Relaxed structures: amorphous In67W20Mg13 oxide

A learned potential made each cell by melting and quenching, and DFT then relaxed it at 0 K.

A cell of the glass, with its volume free (In24Mg5O62W7), relaxed in r2SCAN+rVV10:
98
Lattice="10.8355 0 0 0 10.8355 0 0 0 10.8355" pbc="T T T"
O 6.649 9.041 0.02
O 1.909 6.761 0.214
W 5.574 5.376 0.327
O 3.319 9.062 0.265
O 0.251 1.13 0.512
In 1.914 10.717 0.546
O 8.393 0.05 0.772
O 5.775 3.44 0.842
O 0.455 4.112 1.008
O 7.174 5.916 1.039
O 2.758 2.917 1.178
In 5.151 9.809 1.194
O 9.393 6.893 1.361
O 0.463 9.351 1.414
O 3.502 0.361 1.726
O 4.367 5.463 1.779
In 3.145 7.281 1.779
In 4.568 2.156 1.904
In 9.931 0.489 2.099
W 1.443 3.385 2.365
W 8.141 6.785 2.727
O 4.45 8.602 2.733
O 5.733 0.38 2.769
O 7.381 8.411 2.848
O 8.703 1.923 2.946
O 0.732 1.838 3.015
O 1.56 6.868 3.051
O 2.788 4.175 3.427
In 0.408 8.514 3.366
O 0.368 4.372 3.641
O 6.434 6.2 3.553
Mg 3.771 10.58 3.641
O 8.757 5.349 3.732
O 5.206 2.812 3.81
In 4.849 4.893 3.894
O 10.246 10.32 3.928
In 6.963 1.523 4.023
O 9.406 7.677 4.109
In 9.528 3.366 4.192
O 2.142 9.489 4.16
In 5.588 7.959 4.355
O 2.824 1.223 4.582
In 1.64 5.662 4.756
O 3.927 6.614 4.924
In 0.862 0.734 5.091
O 7.863 2.942 5.326
O 4.43 9.565 5.348
In 8.861 9.378 5.445
Mg 9.297 6.24 5.512
O 7.504 0.239 5.711
In 3.803 2.637 5.692
O 1.246 7.702 5.79
O 10.602 2.397 5.869
O 6.927 8.436 5.87
W 2.687 8.901 5.917
O 5.161 4.293 6.047
O 2.532 4.371 6.13
O 0.012 5.332 6.303
O 10.228 10.623 6.52
Mg 6.972 4.059 6.634
O 7.751 5.824 6.603
O 2.038 10.288 6.793
In 8.82 1.572 6.904
O 9.313 7.792 6.946
In 5.905 10.199 6.938
O 4.823 1.194 6.953
Mg 0.956 3.566 7.03
In 3.973 5.742 7.006
O 3.437 7.941 7.26
O 2.492 2.077 7.399
In 0.3 6.838 7.729
W 7.402 7.302 7.697
O 5.658 6.893 7.751
O 7.619 2.878 7.966
O 7.338 9.24 8.237
W 3.503 0.929 8.441
In 0.094 10.256 8.447
O 2.483 5.949 8.518
O 4.349 10.09 8.492
O 9.416 0.832 8.891
O 0.634 3.455 8.946
O 1.069 8.458 8.919
O 1.925 0.288 9.307
O 7.905 6.705 9.27
In 3.148 7.883 9.391
O 5.709 4.65 9.496
O 6.778 0.668 9.562
O 10.483 6.114 9.643
O 4.286 1.859 9.708
In 6.761 2.762 9.814
O 9.484 9.196 9.802
In 10.121 2.444 10.097
In 1.417 4.957 10.089
W 7.862 10.134 10.071
O 4.76 6.846 10.513
O 8.536 3.595 10.624
Mg 8.832 5.528 10.599
In 0.007 7.847 10.826

A cell of the glass, with its volume free (In24Mg5O62W7), relaxed in r2SCAN+rVV10:
98
Lattice="10.7978 0 0 0 10.7978 0 0 0 10.7978" pbc="T T T"
O 0.37 7.887 0.079
O 0.931 4.909 0.165
In 10.053 3.236 0.256
Mg 7.356 5.232 0.347
O 1.973 10.429 0.275
O 3.453 3.215 0.366
In 8.05 0.227 0.53
O 0.799 2.077 0.909
O 6.707 1.756 1.047
In 3.331 9.071 1.04
O 10.122 10.413 1.034
O 3.139 7 1.056
O 7.951 8.901 1.267
O 5.739 4.373 1.395
O 4.104 0.683 1.47
O 8.663 4.073 1.617
In 5.158 6.603 1.74
O 10.065 6.228 1.8
In 1.426 6.155 1.853
O 5.187 8.717 1.854
O 7.386 6.418 2.042
In 9.897 8.48 2.032
In 0.76 0.535 2.285
Mg 3.801 4.042 2.398
In 6.971 2.979 2.652
O 7.954 0.15 2.763
O 1.938 4.457 2.891
O 2.459 10.118 2.935
W 8.747 5.715 3.029
O 0.995 7.982 2.987
W 3.887 0.985 3.198
In 6.611 9.279 3.197
O 4.798 2.566 3.33
O 4.384 5.621 3.351
O 2.229 1.743 3.539
O 10.141 1.856 3.488
O 10.309 10.038 3.704
O 7.567 4.551 3.919
O 9.017 7.327 3.936
O 5.054 0.007 4.192
W 9.009 0.558 4.242
In 0.79 3.392 4.155
O 10.167 4.99 4.317
O 3.482 8.237 4.405
W 1.886 8.876 4.449
O 6.255 7.724 4.541
O 7.672 1.928 4.588
In 4.71 6.452 5.128
O 7.625 10.043 5.078
O 1.209 7.569 5.64
O 1.882 10.285 5.604
Mg 7.379 3.667 5.651
In 10.166 6.614 5.741
Mg 6.278 0.641 5.804
O 9.805 0.547 5.972
O 0.783 2.663 6.076
O 5.709 4.76 6.089
O 3.66 1.988 6.155
O 3.101 4.661 6.243
In 7.281 8.125 6.235
O 8.257 6.221 6.382
O 6.113 2.421 6.742
O 9.418 8.701 6.666
W 4.442 3.531 6.774
O 4.011 7.247 6.861
In 1.917 1.141 7.006
Mg 2.234 6.39 7.028
O 8.614 3.545 7.137
O 5.398 10.178 7.219
O 0.318 5.807 7.524
W 9.442 10.271 7.53
O 7.859 0.328 7.586
In 10.689 3.677 7.606
O 6.668 7.538 8.148
O 0.364 0.002 8.164
In 7.892 5.446 8.237
In 7.608 2.283 8.503
O 4.312 3.786 8.548
O 3.28 0.573 8.715
O 1.54 2.758 8.764
In 4.609 7.108 8.827
W 5.002 10.553 8.888
O 2.656 6.313 8.965
O 5.643 1.471 9.228
O 9.157 9.483 9.22
O 9.741 4.332 9.327
O 6.943 4.059 9.523
In 2.535 4.457 9.718
In 10.665 6.251 9.721
O 4.167 9.074 9.677
O 6.536 10.088 9.939
O 8.959 1.635 10.006
O 8.564 6.491 9.976
In 0.293 9.767 10.1
In 7.337 8.155 10.162
In 2.345 1.569 10.406
O 5.826 6.638 10.51
In 5.466 2.991 10.647

A cell of the glass, with its volume free (In24Mg4O64W8), relaxed in r2SCAN+rVV10:
100
Lattice="11.0067 0 0 0 11.0067 0 0 0 11.0067" pbc="T T T"
O 1.21 2.987 0.003
O 3.855 7.299 0.081
O 0.922 7.529 0.334
O 7.97 6.418 0.64
O 7.77 3.48 0.965
O 2.16 0.763 1.237
O 5.468 5.111 1.219
In 5.503 9.642 1.234
O 6.181 0.795 1.306
W 2.52 2.875 1.351
O 2.745 4.662 1.405
W 7.209 5.059 1.523
O 10.802 5.19 1.539
In 8.168 1.452 1.699
O 10.112 2.228 1.658
In 0.231 0.366 1.829
O 9.271 10.511 1.781
W 0.424 6.839 1.882
In 3.943 6.236 2.157
O 10.166 7.966 2.402
O 4.068 2.582 2.486
O 4.68 8.124 2.608
O 1.995 7.159 2.782
O 1.474 2.816 2.862
O 6.826 9.48 3.028
In 10.606 3.737 3.112
O 4.401 10.443 3.132
In 5.437 1.201 3.314
O 7.472 5.104 3.292
Mg 2.925 8.902 3.289
In 8.836 9.229 3.428
O 1.39 10.062 3.488
O 7.463 1.728 3.657
O 10.769 0.87 3.907
O 10.866 5.795 4.023
O 4.358 5.469 4.066
In 3.579 3.587 4.308
W 5.471 9.198 4.43
O 9.405 3.316 4.67
In 7.306 3.561 4.928
W 1.108 0.119 4.969
O 5.189 2.435 5.046
O 9.303 7.748 4.97
O 6.367 7.831 5.132
O 3.772 8.729 5.123
O 2.539 1.143 5.238
O 8.962 10.265 5.234
In 9.115 1.313 5.263
O 5.883 10.612 5.445
O 1.983 3.96 5.455
Mg 5.401 6.19 5.567
W 10.63 6.685 5.6
O 1.376 7.107 5.774
O 6.652 4.9 6.271
O 1.071 9.844 6.251
O 0.073 1.212 6.356
O 7.678 2.099 6.553
O 10.203 5.173 6.581
Mg 1.623 2.475 6.694
In 4.944 1.213 6.8
In 2.332 5.447 6.859
In 8.735 9.094 6.924
O 4.304 5.871 7.21
In 2.802 8.924 7.19
O 10.33 7.727 7.316
O 3.974 2.931 7.636
O 3.987 10.586 7.572
O 1.064 4.024 7.912
In 5.645 4.342 7.983
O 7.148 8.464 7.999
O 9.158 10.794 8.236
In 0.183 0.1 8.256
W 10.148 4.701 8.435
O 2.216 7.026 8.367
O 4.347 8.216 8.48
O 6.166 0.716 8.577
O 1.819 1.335 8.587
In 8.004 1.764 8.55
O 8.549 5.462 8.675
O 1.508 9.581 8.941
In 5.654 9.75 8.858
O 9.826 2.979 8.978
In 2.521 3.183 9.262
In 0.402 7.774 9.262
O 6.567 3.181 9.397
O 5.825 6.154 9.426
W 4.046 6.657 9.441
O 3.349 5.007 9.618
O 10.99 5.638 9.641
In 7.696 7.275 9.685
O 9.525 8.305 9.951
In 2.44 0.048 10.253
In 5.616 1.629 10.477
O 10.992 0.232 10.563
O 8.4 1.177 10.564
In 8.968 10.164 10.567
O 4.434 10.511 10.572
Mg 10.378 2.189 10.724
O 6.901 9.181 10.678
O 3.707 2.336 10.825

A cell of the glass, with its volume free (In24Mg5O62W7), relaxed in r2SCAN+rVV10:
98
Lattice="10.9071 0 0 0 10.9071 0 0 0 10.9071" pbc="T T T"
O 5.202 4.166 0.337
O 6.252 7.129 0.428
O 10.669 3.788 0.572
O 9.237 1.396 0.721
O 9.578 6.67 0.749
W 5.375 2.478 0.807
W 2.824 0.431 1.031
In 1.83 3.55 0.96
O 9.415 9.531 1.06
O 6.826 10.468 1.068
O 8.29 4.097 1.244
In 4.612 5.972 1.373
O 0.821 8.101 1.53
O 3.67 2.405 1.716
W 9.825 7.977 1.844
O 2.724 5.242 1.924
O 4.075 7.859 2.129
O 1.532 0.406 2.218
O 6.337 2.219 2.325
W 9.753 3.818 2.297
In 5.837 9.119 2.3
O 4.154 10.66 2.282
In 8.208 0.546 2.374
O 7.958 7.874 2.645
O 0.7 3.539 2.875
O 5.642 5.144 2.954
In 2.181 7.835 3.078
O 9.063 2.471 3.3
O 9.492 5.284 3.312
In 7.336 6.046 3.625
O 10.268 7.915 3.719
O 9.613 10.651 3.714
O 6.925 10.349 3.784
In 2.26 4.58 3.862
In 5.548 3.356 4.133
In 3.574 0.01 4.281
O 5.944 7.888 4.256
O 1.339 6.323 4.362
O 1.923 9.48 4.38
In 8.552 8.99 4.549
In 0.392 0.369 4.655
O 2.16 1.392 4.877
O 7.267 4.22 4.917
O 3.736 3.955 5.036
O 4.964 1.515 5.057
Mg 8.773 2.934 5.223
In 10.324 6.26 5.193
O 8.24 6.903 5.374
O 3.324 7.48 5.393
O 4.669 9.776 5.741
In 6.451 0.091 5.79
W 5.031 7.677 5.792
O 10.287 1.839 5.918
O 9.657 4.513 6.19
O 5.524 5.986 6.178
In 1.473 8.373 6.231
O 7.602 1.742 6.299
In 3.244 2.372 6.379
O 8.175 9.737 6.437
O 0.174 10.181 6.51
In 7.764 5.403 6.753
O 10.656 7.455 6.87
In 9.207 0.535 7.255
O 2.808 5.71 7.48
O 5.557 8.239 7.488
In 10.694 3.138 7.555
O 1.834 3.244 7.746
Mg 4.76 5.005 7.755
O 3.032 0.764 7.921
O 4.537 3.064 7.92
O 2.526 8.935 7.949
O 5.96 0.42 8.02
In 6.572 2.536 8.034
In 4.312 9.997 7.976
Mg 9.347 8.556 8.078
O 6.714 4.611 8.23
In 1.271 10.628 8.253
O 8.75 2.734 8.452
O 0.058 4.939 8.72
O 10.771 1.158 8.768
O 7.747 7.391 8.789
W 1.828 5.229 8.883
O 8.495 10.373 9.04
Mg 3.115 2.293 9.189
O 4.846 6.332 9.217
O 0.062 9.267 9.444
W 6.112 7.505 9.561
O 5.371 9.182 9.803
O 2.741 4.107 10.034
O 1.863 6.635 9.962
In 6.689 10.88 9.974
O 6.747 2.157 10.362
In 8.863 3.095 10.415
In 10.02 10.857 10.41
Mg 1.411 8.373 10.529
O 4.499 1.123 10.671
O 1.949 1.662 10.793
O 2.583 9.916 10.889

A cell of the glass, with its volume free (In24Mg5O62W7), relaxed in r2SCAN+rVV10:
98
Lattice="11.0436 0 0 0 11.0436 0 0 0 11.0436" pbc="T T T"
W 9.393 4.201 0.026
W 1.725 6.114 0.052
O 2.173 4.237 0.187
In 0.808 9.843 0.477
O 0.77 7.688 0.64
O 3.284 6.653 0.718
O 8.519 5.813 0.895
In 9.679 7.477 0.908
Mg 6.564 5.527 0.986
O 3.061 9.631 0.972
O 9.806 3.09 1.33
In 8.254 10.481 1.353
Mg 4.324 8.078 1.481
O 10.036 9.471 1.472
O 3.381 2.015 1.602
O 6 1.382 1.672
O 1.022 0.42 1.758
O 5.415 4.159 1.928
O 1.281 5.611 2.17
O 7.231 8.951 2.2
In 2.131 3.669 2.253
O 5.67 6.928 2.457
In 2.981 0.114 2.562
In 10.489 1.411 2.669
W 5.178 2.542 2.804
O 8.566 0.735 2.909
O 10.22 6.947 3.081
O 4.566 9.31 3.099
O 0.62 2.953 3.325
In 4.537 5.635 3.571
O 3.653 3.772 3.676
W 0.875 6.574 3.707
O 2.836 6.948 3.655
W 6.247 8.587 3.668
O 4.281 1.25 3.905
O 6.448 2.874 4.023
O 2.249 10.533 4.425
O 7.463 7.408 4.502
O 0.809 8.219 4.596
Mg 9.448 7.863 4.712
O 6.743 9.975 4.742
O 10.516 1.052 4.842
O 0.713 5.331 4.948
In 3.077 8.675 4.881
In 8.498 0.271 4.993
O 5.048 7.922 5.188
In 0.21 2.993 5.316
Mg 0.349 10.266 5.312
O 5.426 5.242 5.447
O 9.539 9.611 5.419
In 3.307 0.74 5.839
O 9.334 6.265 5.905
In 6.007 3.202 6.02
O 1.863 2.22 6.235
In 7.314 6.081 6.165
O 7.429 1.519 6.284
Mg 6.095 9.119 6.549
O 9.876 3.799 6.574
O 2.716 7.635 6.646
O 4.674 10.456 6.67
In 4.368 6.545 6.934
O 4.486 2.194 6.972
O 1.519 10.39 6.986
O 7.163 4.36 7.351
W 10.452 5.691 7.354
O 6.251 7.346 7.528
O 10.927 7.434 7.525
In 2.697 3.567 7.567
O 1.011 4.878 7.606
In 5.962 0.649 7.768
In 8.748 2.572 7.815
O 9.841 0.752 8
O 4.177 4.872 8.067
In 1.509 8.529 8.103
O 7.113 9.851 8.161
In 0.842 0.67 8.439
O 9.358 5.554 8.71
O 6.925 2.207 8.754
O 1.777 2.404 9.002
O 3.449 9.029 8.976
In 9.014 10.228 9.124
In 5.979 4.424 9.166
O 1.885 6.696 9.439
O 0.221 9.864 9.485
In 6.718 7.99 9.551
O 9.707 3.148 9.656
O 5.104 0.32 9.796
O 6.048 6.191 10.248
O 2.477 0.223 10.262
O 4.916 3.052 10.301
O 8.56 8.526 10.321
W 3.946 10.07 10.301
In 3.056 2.35 10.587
O 8.143 0.432 10.663
In 6.632 1.886 10.776
O 7.479 3.873 10.925
O 10.846 5.38 10.984
O 5.301 8.953 10.981

A cell of the glass, with its volume free (In24Mg4O61W7), relaxed in r2SCAN+rVV10:
96
Lattice="10.7379 0 0 0 10.7379 0 0 0 10.7379" pbc="T T T"
O 2.078 0.511 0.04
W 7.948 3.855 0.149
O 0.267 5.502 0.28
O 9.554 10.13 0.617
Mg 4.895 7.764 0.716
In 4.507 4.643 0.944
O 6.783 8.325 0.852
W 8.5 8.623 1.1
In 5.669 1.446 1.151
In 0.688 3.714 1.243
O 1.636 8.808 1.283
O 0.166 1.725 1.377
O 2.76 3.22 1.38
O 3.493 6.416 1.4
In 1.35 6.782 1.603
O 8.298 4.308 1.85
O 9.076 7.151 1.971
In 1.905 0.251 2.066
O 4.143 0.46 2.152
O 7.384 1.392 2.315
In 9.377 0.698 2.421
O 5.343 3.207 2.391
O 5.747 6.015 2.634
O 4.59 8.461 2.729
O 0.622 5.122 2.796
O 8.25 9.567 2.771
In 7.795 5.853 3.211
In 3.564 2.914 3.449
W 4.175 6.824 3.423
O 0.363 10.403 3.358
O 2.286 7.29 3.598
O 2.359 1.35 3.898
O 9.596 2.148 3.906
O 3.49 4.957 3.887
In 6.896 2.455 3.981
In 4.474 10.469 4.024
In 1.532 5.394 4.609
O 10.075 8.129 4.567
Mg 1.249 8.951 4.584
O 7.706 4.224 4.671
In 7.88 9.094 4.737
O 5.024 1.809 4.831
In 0.507 1.3 4.86
O 7.828 6.937 5.004
Mg 9.694 3.634 5.105
O 4.681 7.103 5.088
O 6.003 9.691 5.193
O 3.13 9.612 5.321
O 1.126 3.513 5.401
O 9.984 5.508 5.427
O 7.764 1.318 5.74
O 1.173 7.102 5.903
W 9.785 7.198 6.097
O 0.596 10.35 6.084
In 7.082 5.248 6.416
In 4.939 8.584 6.613
O 8.753 8.851 6.583
O 10.055 2.287 6.684
In 4.86 2 6.944
O 5.458 3.973 6.991
In 2.387 10.592 7.116
O 3.032 5.625 7.221
W 8.281 1.773 7.396
O 5.849 6.708 7.41
In 1.048 3.322 7.512
O 8.584 6.373 7.519
O 2.777 2.003 7.578
O 3.041 8.329 7.641
Mg 10.163 9.77 7.609
O 4.457 10.668 7.614
O 8.013 3.508 7.686
W 1.862 6.885 7.72
O 10.702 7.789 7.755
O 0.643 5.326 7.99
O 6.584 1.221 8.139
O 6.427 9.128 8.336
O 9.197 0.555 8.467
In 4.72 5.248 8.471
O 0.997 10.204 8.739
In 7.137 7.244 9.026
W 5.598 10.484 9.296
In 10.1 6.267 9.363
O 0.822 2.755 9.53
O 1.733 7.212 9.539
O 3.66 4.188 9.806
O 8.231 5.295 9.87
O 4.639 1.273 9.973
In 2.836 2.31 9.985
In 10.654 0.897 10.101
O 8.902 7.924 10.053
In 2.249 9.239 10.114
O 4.409 9.268 10.141
O 5.548 6.323 10.155
O 8.953 2.501 10.422
O 6.812 0.022 10.564
O 6.241 3.376 10.691
